Relaxed structures from a DFT study of these cases:
- Sn on Zn's site near the interface of amorphous Al2O3 on amorphous InGaZn4O7
- Sn on Zn's site with added H near the interface of amorphous Al2O3 on amorphous InGaZn4O7

They can include metastable forms and reference structures, such as a clean host or a free molecule. Learned potentials proposed many of the starting structures, and made any amorphous part.

A periodic cell (Al52Ga11In11O155SnZn43, charge +2), relaxed in HSE06:
273
Lattice="11 0 0 0 11 0 0 0 25.5228" pbc="T T T"
Al 3.624 1.359 0.029
Zn 3.577 4.4 0.031
Zn 0.56 1.349 0.158
O 5.53 3.91 0.161
O 8.557 7.762 0.169
Al 10.692 4.596 0.332
Zn 2.243 6.973 0.356
Zn 10.517 7.913 0.392
Zn 5.096 8.648 0.365
Ga 6.648 0.505 0.493
O 7 9.736 0.573
In 7.572 5.833 0.65
O 3.21 8.846 0.769
Zn 8.627 2.314 1.387
O 3.002 5.612 1.423
O 6.028 7.206 1.417
O 3.956 1.88 1.69
O 10.438 1.567 1.81
O 6.875 1.372 2.099
O 7.783 3.996 2.052
O 10.869 4.481 2.122
O 0.882 7.597 2.079
In 7.747 8.457 2.105
In 5.736 3.203 2.236
Zn 4.47 6.529 2.354
Zn 1.374 5.699 2.567
O 8.704 6.614 2.58
Zn 2.368 8.887 2.595
Zn 10.685 10.902 2.756
Ga 3.058 0.961 3.026
O 9.531 9.362 2.953
O 1.672 10.684 3.024
Zn 0.345 2.792 3.143
O 4.9 4.882 3.282
Zn 10.47 7.665 3.477
In 8.962 4.819 3.623
O 3.799 7.904 3.614
O 6.956 9.574 3.642
O 4.397 0.009 3.834
Zn 6.308 0.63 3.829
O 2.177 2.423 3.829
O 5.508 2.54 4.356
O 1.973 5.428 4.446
Zn 5.272 8.954 4.42
In 3.492 3.845 4.576
Ga 8.642 9.99 4.601
O 10.228 3.385 4.697
O 10.277 0.152 4.777
Zn 5.767 5.731 4.807
O 0.945 8.366 4.819
O 9.978 6.302 5.043
Zn 1.061 10.315 5.043
Zn 2.622 7.279 5.06
O 7.657 0.411 5.35
O 7.584 5.007 5.253
O 6.356 7.367 5.559
Zn 4.24 0.488 5.709
In 0.409 4.813 5.743
O 8.921 8.628 5.823
Zn 9.385 1.542 5.886
Ga 8.134 6.839 5.881
O 4.642 4.65 6.068
O 2.375 0.2 6.185
In 6.427 3.236 6.16
O 5.025 9.726 6.197
In 10.777 7.915 6.529
O 1.79 3.55 6.745
Zn 1.414 1.666 6.83
O 3.242 7.662 6.851
Zn 6.583 10.798 6.878
O 5.336 1.462 7.035
O 8.174 2.463 7.113
Zn 5.278 8.079 7.182
O 0.565 6.138 7.43
Zn 2.786 9.561 7.391
O 10.683 1.438 7.585
O 0.794 9.321 7.571
O 8.697 6.838 7.712
Zn 4.68 5.129 7.952
O 6.247 4.039 8.193
Zn 2.304 6.768 8.258
Zn 9.686 2.851 8.499
O 5.608 6.765 8.547
O 6.734 9.716 8.46
Zn 0.001 10.754 8.541
Zn 4.183 1.153 8.577
Ga 1.973 3.772 8.589
Zn 6.973 2.333 8.739
Zn 7.318 5.605 8.796
O 3.829 10.263 8.904
Zn 10.285 5.716 8.957
In 8.251 8.474 8.983
O 2.601 2.128 9.111
O 3.147 5.057 9.154
O 8.822 4.467 9.327
O 0.404 3.984 9.479
O 9.448 10.045 9.609
O 5.654 1.439 9.925
O 8.557 2.03 10.038
O 2.493 7.562 9.963
Zn 5.695 10.259 10.093
O 1.113 10.776 10.172
O 10.529 7.068 10.328
O 7.57 7.11 10.395
Zn 5.57 7.312 10.402
In 2.851 9.527 10.629
Ga 8.564 0.327 10.709
In 1.898 1.494 10.96
Ga 8.485 3.67 11.051
Ga 1.153 7.189 11.134
Zn 3.523 5.237 11.166
O 4.786 8.874 11.262
Zn 10.703 9.737 11.263
Ga 5.499 2.5 11.359
O 6.697 3.894 11.387
Zn 0.419 4.382 11.42
O 7.129 10.526 11.414
O 3.419 0.304 11.733
Zn 9.012 6.96 11.693
O 3.968 3.397 11.899
O 9.604 4.897 11.882
O 9.853 0.327 12.004
O 5.018 6.187 11.985
O 1.221 8.772 12.049
O 1.752 5.709 12.132
O 0.679 2.602 12.172
Zn 6.561 5.321 12.748
O 9.403 8.65 12.656
O 8.466 2.534 12.919
Ga 10.144 1.789 13.027
Zn 4.787 7.893 12.999
Zn 7.762 9.654 13
O 5.544 1.642 13.201
Al 4.021 0.449 13.337
O 8.015 6.244 13.65
Zn 0.042 8.613 13.692
Zn 9.689 5.296 13.819
Sn 4.261 3.248 13.946
O 3.065 7.529 13.916
O 3.032 1.668 14.06
Al 2.014 6.101 14.066
O 6.425 8.46 14.09
Ga 7.172 2.216 14.157
Zn 1.353 2.702 14.239
O 2.701 4.422 14.289
O 0.263 6.715 14.262
O 0.06 1.212 14.443
O 6.151 4.012 14.361
O 4.228 10.01 14.351
O 10.632 3.837 14.487
O 7.221 10.836 14.59
O 1.27 9.661 14.84
Al 7.627 7.404 14.958
Al 2.871 8.916 14.979
Al 5.832 9.859 15.26
Al 0.339 10.981 15.589
O 7.829 1.933 15.851
O 9.111 7.808 15.851
O 4.347 3.038 15.99
Al 6.023 4.934 16.04
O 4.364 5.552 16.045
O 1.858 6.006 16.015
O 9.688 10.401 15.985
Al 8.137 0.214 16.057
Al 0.221 6.758 16.083
Al 10.775 3.846 16.207
Al 2.923 4.39 16.237
O 6.726 6.541 16.16
O 1.478 3.234 16.315
O 5.326 0.189 16.565
O 3.211 8.399 16.611
O 10.18 5.481 16.701
O 6.488 9.009 16.689
O 7.456 4.276 16.944
Al 9.74 8.957 17.008
O 0.881 0.552 17.072
Al 4.794 1.774 17.144
O 0.369 8.238 17.08
O 9.83 2.954 17.313
Al 3.515 6.471 17.419
Al 1.588 1.987 17.609
Al 7.957 2.619 17.561
Al 8.649 5.395 17.638
O 7.732 0.084 17.783
Al 6.424 7.524 17.779
Al 1.954 8.66 17.871
O 3.262 1.537 17.989
O 3.082 4.701 17.981
Al 6.099 10.3 18.006
O 6.115 2.481 18.14
O 5.041 6.569 18.401
O 7.786 6.643 18.535
O 2.428 7.183 18.633
O 9.47 9.459 18.683
O 2.254 10.054 18.855
O 1.07 2.954 18.975
O 5.92 8.851 19.043
O 8.749 1.951 19.129
Al 10.178 3.099 19.174
O 9.154 4.609 19.179
O 5.13 0.214 19.33
Al 8.943 0.182 19.272
Al 3.357 0.355 19.3
Al 2.508 4.196 19.556
Al 5.726 3.135 19.725
O 6.441 4.731 20.049
O 3.943 3.109 20.132
O 1.119 5.314 20.081
Al 5.177 5.964 20.061
O 0.729 8.435 20.126
Al 9.999 8.539 20.08
Al 8.138 5.674 20.193
O 10.676 0.288 20.259
Al 2.018 6.971 20.341
Al 1.183 10.166 20.433
O 9.292 7.046 20.472
O 3.566 5.588 20.631
Al 5.03 8.664 20.569
O 7.764 10.807 20.572
O 2.446 0.439 20.806
Al 6.133 0.378 20.911
O 10.516 3.049 20.99
O 3.307 8.345 20.973
O 5.936 2.11 21.145
O 5.861 7.182 21.165
Al 0.552 4.394 21.443
O 5.285 10.009 21.647
Al 10.755 1.439 21.692
O 9.545 9.217 21.664
Al 4.291 2.641 21.863
O 2.172 3.793 22.035
O 8.364 5.583 22.042
O 1.833 6.657 22.14
Al 9.03 7.324 22.205
Al 8.414 10.495 22.242
O 0.947 10.102 22.358
O 9.242 1.133 22.534
Al 3.283 5.35 22.509
Al 2.356 0.336 22.593
Al 2.978 8.08 22.746
O 3.977 1.156 22.768
O 4.715 4.099 22.821
O 1.08 1.634 22.946
O 6.831 0.348 22.963
O 10.775 4.854 22.973
O 7.627 7.972 22.995
O 4.218 6.841 23.142
Al 5.978 7.237 23.073
Al 8.953 4.608 23.347
O 10.438 7.517 23.285
O 7.559 3.401 23.395
Al 10.619 9.334 23.373
Al 5.062 10.572 23.383
Al 7.898 1.681 23.536
O 3.256 9.859 23.48
Al 0.82 6.373 23.655
Al 1.657 3.285 23.768
O 8.96 9.962 23.907
Al 6.049 4.241 23.996
O 2.285 5.106 24.085
O 5.752 8.885 24.081
O 6.541 5.902 24.204
O 1.942 7.881 24.217
Al 7.697 8.899 24.554
O 3.028 2.747 24.75
Al 2.126 9.58 25.003
O 5.052 0.421 25.077
O 0.402 3.182 25.091
O 9.076 4.749 25.13
O 0.304 9.557 25.081
O 8.006 1.485 25.258
O 0.348 6.161 25.42
O 2.183 0.33 25.5

A periodic cell (Al52Ga11In11O155SnZn43, charge +1, net moment 1 μB), relaxed in HSE06:
273
Lattice="11 0 0 0 11 0 0 0 25.5228" pbc="T T T"
Al 3.627 1.359 0.023
Zn 3.576 4.4 0.036
Zn 0.561 1.355 0.16
O 5.528 3.908 0.165
O 8.558 7.764 0.167
Al 10.691 4.598 0.329
Zn 2.243 6.979 0.357
Zn 10.515 7.915 0.409
Zn 5.093 8.643 0.37
Ga 6.646 0.503 0.498
O 6.999 9.734 0.574
In 7.571 5.83 0.663
O 3.205 8.85 0.767
Zn 8.623 2.306 1.397
O 3 5.617 1.42
O 6.016 7.207 1.418
O 3.966 1.875 1.68
O 10.439 1.563 1.805
O 6.878 1.364 2.102
O 7.777 3.985 2.053
O 10.871 4.482 2.113
O 0.878 7.604 2.088
In 7.748 8.453 2.107
In 5.732 3.199 2.252
Zn 4.467 6.523 2.367
Zn 1.369 5.701 2.564
O 8.668 6.592 2.552
Zn 2.374 8.897 2.598
Zn 10.69 10.9 2.755
O 9.537 9.353 2.948
Ga 3.064 0.967 3.023
O 1.675 10.691 3.02
Zn 0.341 2.794 3.144
O 4.882 4.875 3.294
Zn 10.493 7.684 3.514
In 8.95 4.82 3.623
O 3.799 7.911 3.611
O 6.964 9.577 3.639
O 4.399 0.01 3.825
Zn 6.314 0.635 3.843
O 2.183 2.44 3.79
O 5.539 2.536 4.349
O 1.963 5.452 4.44
Zn 5.29 8.935 4.426
In 3.456 3.853 4.608
Ga 8.648 9.995 4.599
O 10.218 3.395 4.679
O 10.276 0.155 4.766
Zn 5.769 5.715 4.818
O 0.942 8.391 4.848
O 9.969 6.314 5.017
Zn 2.619 7.296 5.063
Zn 1.061 10.348 5.059
O 7.588 5.004 5.264
O 7.67 0.41 5.357
O 6.361 7.362 5.55
Zn 4.244 0.468 5.706
In 0.392 4.823 5.731
O 8.928 8.63 5.815
Zn 9.416 1.529 5.922
Ga 8.138 6.843 5.89
O 4.648 4.634 6.067
O 2.386 0.195 6.191
In 6.444 3.216 6.164
O 5.052 9.724 6.188
In 10.773 7.946 6.565
O 1.79 3.563 6.684
O 3.25 7.683 6.842
Zn 6.605 10.788 6.888
O 5.358 1.448 7.004
Zn 1.498 1.641 7.01
O 8.196 2.463 7.127
Zn 5.31 8.101 7.206
O 0.55 6.149 7.414
Zn 2.781 9.562 7.405
O 10.691 1.432 7.602
O 0.787 9.351 7.613
O 8.708 6.845 7.719
Zn 4.686 5.119 7.945
O 6.25 4.028 8.187
Zn 2.299 6.784 8.236
O 6.742 9.653 8.44
Zn 9.715 2.841 8.545
Ga 1.969 3.804 8.533
O 5.607 6.747 8.534
Zn 4.222 1.158 8.557
Zn 0.042 10.789 8.627
Zn 7.011 2.348 8.761
Zn 7.316 5.597 8.812
O 2.542 2.083 8.904
Zn 10.255 5.708 8.949
O 3.831 10.271 8.905
O 3.124 5.092 9.102
In 8.285 8.468 9.051
O 0.406 3.999 9.444
O 8.801 4.444 9.358
O 9.474 10.059 9.648
O 5.694 1.403 9.892
O 2.42 7.629 9.915
O 8.572 2.013 10.072
Zn 5.668 10.215 10.075
O 10.478 7.076 10.302
O 1.143 10.909 10.267
O 7.549 7.079 10.398
Zn 5.547 7.262 10.397
In 2.83 9.559 10.646
Ga 8.527 0.31 10.735
In 2.111 1.639 10.97
Ga 8.443 3.654 11.102
Zn 3.487 5.149 11.144
Ga 1.11 7.205 11.096
O 4.753 8.815 11.237
Ga 5.421 2.465 11.331
Zn 10.741 9.829 11.322
O 6.632 3.862 11.401
Zn 0.391 4.376 11.407
O 7.118 10.418 11.375
O 3.696 3.176 11.464
O 3.521 0.276 11.72
Zn 8.981 6.939 11.714
O 9.585 4.909 11.885
O 4.966 6.126 11.964
O 9.729 0.267 12.118
O 0.655 2.591 12.13
O 1.723 5.727 12.099
O 1.194 8.768 12.051
O 9.384 8.606 12.688
Zn 6.488 5.268 12.81
O 8.491 2.566 12.899
Ga 10.159 1.785 13.003
Zn 4.768 7.859 12.975
Zn 7.769 9.648 13.016
O 5.593 1.639 13.159
Al 4.08 0.496 13.335
O 7.985 6.242 13.642
Zn 0.015 8.586 13.709
Zn 9.646 5.28 13.83
Sn 4.258 3.372 13.888
O 3.051 7.539 13.912
O 3.048 1.736 13.958
Al 1.997 6.116 14.047
O 6.371 8.419 14.099
Ga 7.188 2.321 14.157
Zn 1.352 2.722 14.211
O 2.572 4.43 14.307
O 0.268 6.7 14.309
O 0.077 1.228 14.434
O 4.214 10.042 14.353
O 10.59 3.834 14.505
O 6.346 4.019 14.485
O 7.217 10.761 14.608
O 1.249 9.658 14.832
Al 7.608 7.398 14.955
Al 2.864 8.941 14.959
Al 5.807 9.832 15.26
Al 0.339 10.992 15.578
O 7.843 1.914 15.84
O 9.078 7.832 15.856
Al 8.127 0.197 16.043
O 4.297 3.016 15.952
O 4.39 5.517 16.042
O 9.695 10.415 15.995
Al 6.068 4.924 16.076
O 1.913 6.043 16.074
Al 0.267 6.74 16.124
Al 10.761 3.835 16.216
Al 2.926 4.364 16.234
O 6.759 6.53 16.195
O 1.458 3.238 16.337
O 5.314 0.183 16.569
O 3.213 8.437 16.595
O 10.199 5.483 16.734
O 6.442 8.991 16.703
O 7.475 4.266 17.02
Al 9.743 8.962 17.002
O 0.895 0.545 17.064
Al 4.772 1.776 17.107
O 0.368 8.239 17.092
O 9.831 2.943 17.334
Al 3.497 6.452 17.396
Al 1.582 1.987 17.613
Al 7.956 2.593 17.556
Al 8.667 5.396 17.673
O 7.725 0.071 17.779
Al 6.424 7.516 17.79
Al 1.968 8.672 17.855
O 3.259 1.539 17.994
O 3.091 4.682 17.986
Al 6.084 10.29 18.001
O 6.094 2.465 18.123
O 5.029 6.567 18.396
O 7.784 6.637 18.567
O 2.436 7.194 18.627
O 9.472 9.454 18.686
O 2.248 10.054 18.862
O 1.069 2.939 18.995
O 8.736 1.943 19.139
O 5.934 8.846 19.06
Al 10.172 3.091 19.186
O 9.177 4.615 19.215
O 5.121 0.197 19.341
Al 8.934 0.172 19.267
Al 3.353 0.356 19.3
Al 2.506 4.185 19.558
Al 5.72 3.123 19.709
O 6.434 4.718 20.05
O 3.941 3.101 20.141
O 1.121 5.315 20.077
Al 5.174 5.956 20.052
O 0.73 8.432 20.144
Al 10.001 8.536 20.084
Al 8.134 5.674 20.207
O 10.675 0.285 20.263
Al 2.02 6.972 20.335
Al 1.183 10.164 20.435
O 9.301 7.042 20.486
O 3.565 5.584 20.632
Al 5.035 8.656 20.574
O 7.764 10.801 20.576
O 2.447 0.435 20.811
Al 6.13 0.366 20.905
O 10.512 3.044 21.003
O 3.311 8.342 20.976
O 5.941 2.101 21.135
O 5.859 7.169 21.168
Al 0.545 4.398 21.438
Al 10.757 1.434 21.697
O 9.544 9.217 21.669
O 5.292 9.998 21.656
Al 4.309 2.634 21.863
O 2.161 3.801 22.035
O 8.351 5.589 22.053
O 1.833 6.657 22.138
Al 9.03 7.327 22.212
Al 8.412 10.494 22.245
O 0.944 10.106 22.367
O 9.243 1.131 22.54
Al 3.28 5.347 22.506
Al 2.358 0.336 22.597
Al 2.978 8.077 22.745
O 3.982 1.154 22.77
O 4.716 4.093 22.824
O 1.084 1.634 22.948
O 6.832 0.346 22.969
O 10.768 4.864 22.968
O 7.623 7.975 22.996
O 4.217 6.837 23.145
Al 5.977 7.231 23.075
O 10.437 7.52 23.291
O 7.558 3.4 23.398
Al 8.95 4.61 23.351
Al 10.617 9.334 23.379
Al 5.066 10.567 23.386
Al 7.899 1.679 23.54
O 3.257 9.858 23.48
Al 0.819 6.376 23.654
Al 1.658 3.287 23.765
O 8.959 9.961 23.912
Al 6.047 4.24 24.003
O 2.284 5.107 24.085
O 5.749 8.88 24.086
O 6.54 5.902 24.21
O 1.941 7.882 24.215
Al 7.695 8.899 24.557
O 3.027 2.749 24.749
Al 2.123 9.582 25
O 5.053 0.418 25.076
O 0.399 3.185 25.083
O 9.075 4.752 25.13
O 0.303 9.556 25.087
O 8.006 1.483 25.261
O 0.348 6.165 25.421
O 2.183 0.334 25.488

A periodic cell (Al52Ga11In11O155SnZn43), relaxed in HSE06:
273
Lattice="11 0 0 0 11 0 0 0 25.5228" pbc="T T T"
Al 3.623 1.359 0.028
Zn 3.57 4.404 0.034
Zn 0.557 1.352 0.175
O 5.522 3.905 0.167
O 8.553 7.761 0.165
Al 10.69 4.595 0.328
Zn 2.229 6.993 0.375
Zn 10.51 7.914 0.412
Zn 5.086 8.641 0.374
Ga 6.645 0.505 0.498
O 6.997 9.736 0.573
In 7.568 5.827 0.668
O 3.201 8.855 0.771
Zn 8.62 2.304 1.411
O 2.994 5.619 1.418
O 6.01 7.205 1.419
O 3.956 1.874 1.684
O 10.434 1.56 1.814
O 6.872 1.37 2.1
O 7.766 3.985 2.058
O 10.867 4.481 2.11
O 0.872 7.604 2.078
In 7.744 8.453 2.105
In 5.714 3.199 2.263
Zn 4.46 6.522 2.372
O 8.663 6.591 2.546
Zn 1.363 5.701 2.565
Zn 2.36 8.909 2.612
Zn 10.719 10.898 2.785
O 9.533 9.36 2.933
Ga 3.051 0.963 3.035
O 1.676 10.693 3.013
Zn 0.336 2.794 3.147
O 4.865 4.874 3.303
Zn 10.483 7.69 3.514
In 8.941 4.822 3.628
O 3.791 7.914 3.606
O 6.953 9.58 3.628
O 4.406 0.011 3.811
Zn 6.313 0.638 3.839
O 2.179 2.452 3.782
O 5.535 2.534 4.356
O 1.954 5.461 4.435
Zn 5.272 8.951 4.424
In 3.431 3.86 4.637
Ga 8.638 10.002 4.584
O 10.208 3.392 4.677
O 10.265 0.153 4.77
Zn 5.752 5.721 4.823
O 0.917 8.367 4.833
O 9.96 6.298 5.01
Zn 2.604 7.308 5.06
Zn 0.993 10.307 5.213
O 7.665 0.416 5.345
O 7.575 5.014 5.264
O 6.347 7.372 5.542
Zn 4.266 0.507 5.691
In 0.383 4.827 5.73
O 8.921 8.619 5.769
Zn 9.415 1.542 5.918
Ga 8.119 6.851 5.89
O 4.65 4.635 6.074
O 2.414 0.234 6.151
In 6.446 3.22 6.172
O 5.046 9.748 6.181
In 10.741 7.926 6.571
O 1.809 3.593 6.657
O 3.252 7.715 6.826
Zn 6.607 10.806 6.888
O 5.369 1.462 7.011
Zn 1.518 1.659 6.996
O 8.191 2.461 7.127
Zn 5.335 8.137 7.217
O 0.551 6.16 7.411
O 0.762 9.476 7.415
Zn 2.817 9.599 7.38
O 10.699 1.463 7.572
O 8.733 6.88 7.705
Zn 4.705 5.13 7.952
O 6.267 4.04 8.188
Zn 2.323 6.784 8.21
O 6.736 9.63 8.408
Zn 9.722 2.848 8.538
Ga 1.994 3.807 8.523
O 5.625 6.761 8.518
Zn 4.239 1.185 8.578
Zn 0.055 10.814 8.6
O 2.516 2.06 8.817
Zn 7.013 2.361 8.784
Zn 7.333 5.604 8.832
O 3.835 10.291 8.897
Zn 10.274 5.706 8.967
O 3.126 5.123 9.07
In 8.29 8.487 9.081
O 0.432 4.006 9.438
O 8.819 4.442 9.351
O 9.508 10.072 9.614
O 5.72 1.381 9.908
O 2.364 7.697 9.851
O 8.589 2.009 10.06
Zn 5.679 10.23 10.068
O 1.147 10.907 10.236
O 10.477 7.086 10.304
O 7.566 7.066 10.383
Zn 5.565 7.272 10.384
Ga 8.557 0.31 10.729
In 2.845 9.576 10.652
In 2.113 1.641 10.934
Ga 8.447 3.643 11.111
Zn 3.527 5.099 11.145
Ga 1.121 7.215 11.079
O 3.663 3.128 11.198
O 4.761 8.827 11.219
Zn 10.754 9.825 11.32
O 7.194 10.309 11.306
Ga 5.406 2.458 11.361
O 6.635 3.857 11.371
Zn 0.409 4.381 11.414
O 3.505 0.281 11.736
Zn 8.975 6.931 11.736
O 9.597 4.9 11.879
O 4.98 6.147 11.914
O 9.758 0.277 12.106
O 0.665 2.593 12.119
O 1.743 5.741 12.079
O 1.212 8.769 12.052
O 9.411 8.621 12.666
Zn 6.434 5.215 12.847
O 8.502 2.553 12.878
Ga 10.174 1.796 13.004
Zn 4.766 7.85 12.957
Zn 7.776 9.632 13.016
O 5.676 1.549 13.108
Al 4.114 0.546 13.337
O 7.988 6.282 13.596
Zn 0.022 8.577 13.711
Sn 4.244 3.526 13.815
Zn 9.564 5.216 13.838
O 3.093 1.8 13.94
O 3.055 7.547 13.912
Al 1.988 6.133 14.037
Ga 7.181 2.351 14.146
O 6.347 8.396 14.098
Zn 1.377 2.715 14.208
O 0.279 6.703 14.332
O 4.213 10.065 14.344
O 0.1 1.228 14.428
O 2.474 4.452 14.353
O 10.551 3.809 14.509
O 6.575 4.073 14.541
O 7.241 10.696 14.622
O 1.247 9.658 14.834
Al 2.871 8.962 14.947
Al 7.597 7.386 14.951
Al 5.796 9.817 15.251
Al 0.35 10.998 15.579
O 7.839 1.892 15.84
O 4.352 3.068 15.948
O 9.051 7.864 15.854
Al 8.129 0.182 16.041
O 4.406 5.539 16.038
O 9.713 10.431 16.016
Al 6.083 4.889 16.079
O 1.939 6.078 16.132
Al 0.289 6.734 16.14
Al 10.757 3.832 16.212
Al 2.937 4.37 16.228
O 6.802 6.497 16.216
O 1.454 3.249 16.354
O 5.318 0.184 16.561
O 3.217 8.476 16.589
O 10.193 5.485 16.733
O 6.384 8.962 16.704
Al 9.744 8.966 17.002
O 0.914 0.55 17.063
Al 4.779 1.789 17.075
O 7.459 4.249 17.099
O 0.364 8.238 17.103
O 9.834 2.941 17.339
Al 3.494 6.451 17.391
Al 1.59 1.995 17.614
Al 7.954 2.575 17.552
Al 8.662 5.391 17.681
O 7.721 0.032 17.779
Al 6.428 7.498 17.79
Al 1.974 8.679 17.842
O 3.27 1.544 17.983
O 3.107 4.677 17.992
Al 6.069 10.272 17.988
O 6.096 2.424 18.136
O 5.029 6.567 18.405
O 7.787 6.633 18.59
O 2.451 7.213 18.634
O 9.482 9.446 18.695
O 2.236 10.056 18.865
O 1.076 2.932 19.01
O 8.741 1.925 19.133
O 5.957 8.838 19.074
Al 10.171 3.084 19.183
O 9.195 4.616 19.228
O 5.108 0.168 19.343
Al 8.927 0.155 19.262
Al 3.347 0.358 19.288
Al 2.511 4.182 19.556
Al 5.722 3.113 19.703
O 3.943 3.095 20.146
O 6.435 4.706 20.06
O 1.129 5.317 20.076
Al 5.178 5.948 20.053
Al 10.008 8.529 20.091
Al 8.141 5.669 20.211
O 0.735 8.428 20.164
O 10.678 0.279 20.27
Al 2.027 6.976 20.335
Al 1.185 10.163 20.436
O 9.314 7.034 20.499
O 3.57 5.58 20.638
Al 5.043 8.651 20.574
O 7.765 10.799 20.583
O 2.452 0.432 20.812
Al 6.123 0.352 20.885
O 10.508 3.04 21.005
O 3.32 8.341 20.983
O 5.943 2.085 21.131
O 5.86 7.16 21.176
Al 0.543 4.396 21.431
Al 10.757 1.431 21.696
O 9.544 9.215 21.675
O 5.303 9.99 21.665
Al 4.318 2.625 21.862
O 2.157 3.8 22.035
O 8.345 5.588 22.061
O 1.836 6.656 22.14
Al 9.031 7.325 22.219
Al 8.411 10.493 22.25
O 0.946 10.105 22.373
O 9.245 1.128 22.547
Al 3.278 5.341 22.504
Al 2.36 0.334 22.598
Al 2.983 8.072 22.75
O 3.985 1.15 22.773
O 4.716 4.085 22.826
O 1.086 1.633 22.945
O 6.837 0.339 22.99
O 10.765 4.862 22.965
O 7.623 7.973 23
Al 5.977 7.225 23.077
O 4.218 6.829 23.153
O 10.438 7.518 23.295
O 7.556 3.395 23.401
Al 8.949 4.606 23.352
Al 10.618 9.332 23.381
Al 5.07 10.566 23.389
Al 7.901 1.675 23.548
O 3.261 9.854 23.482
Al 0.823 6.373 23.656
Al 1.656 3.282 23.763
O 8.961 9.957 23.916
Al 6.045 4.235 24.007
O 2.28 5.102 24.084
O 5.748 8.873 24.092
O 6.54 5.896 24.214
O 1.944 7.879 24.219
Al 7.691 8.899 24.559
O 3.026 2.749 24.75
Al 2.123 9.582 25
O 5.05 0.417 25.08
O 0.397 3.18 25.082
O 9.072 4.748 25.131
O 0.303 9.552 25.087
O 8.01 1.484 25.268
O 0.344 6.162 25.418
O 2.179 0.336 25.476
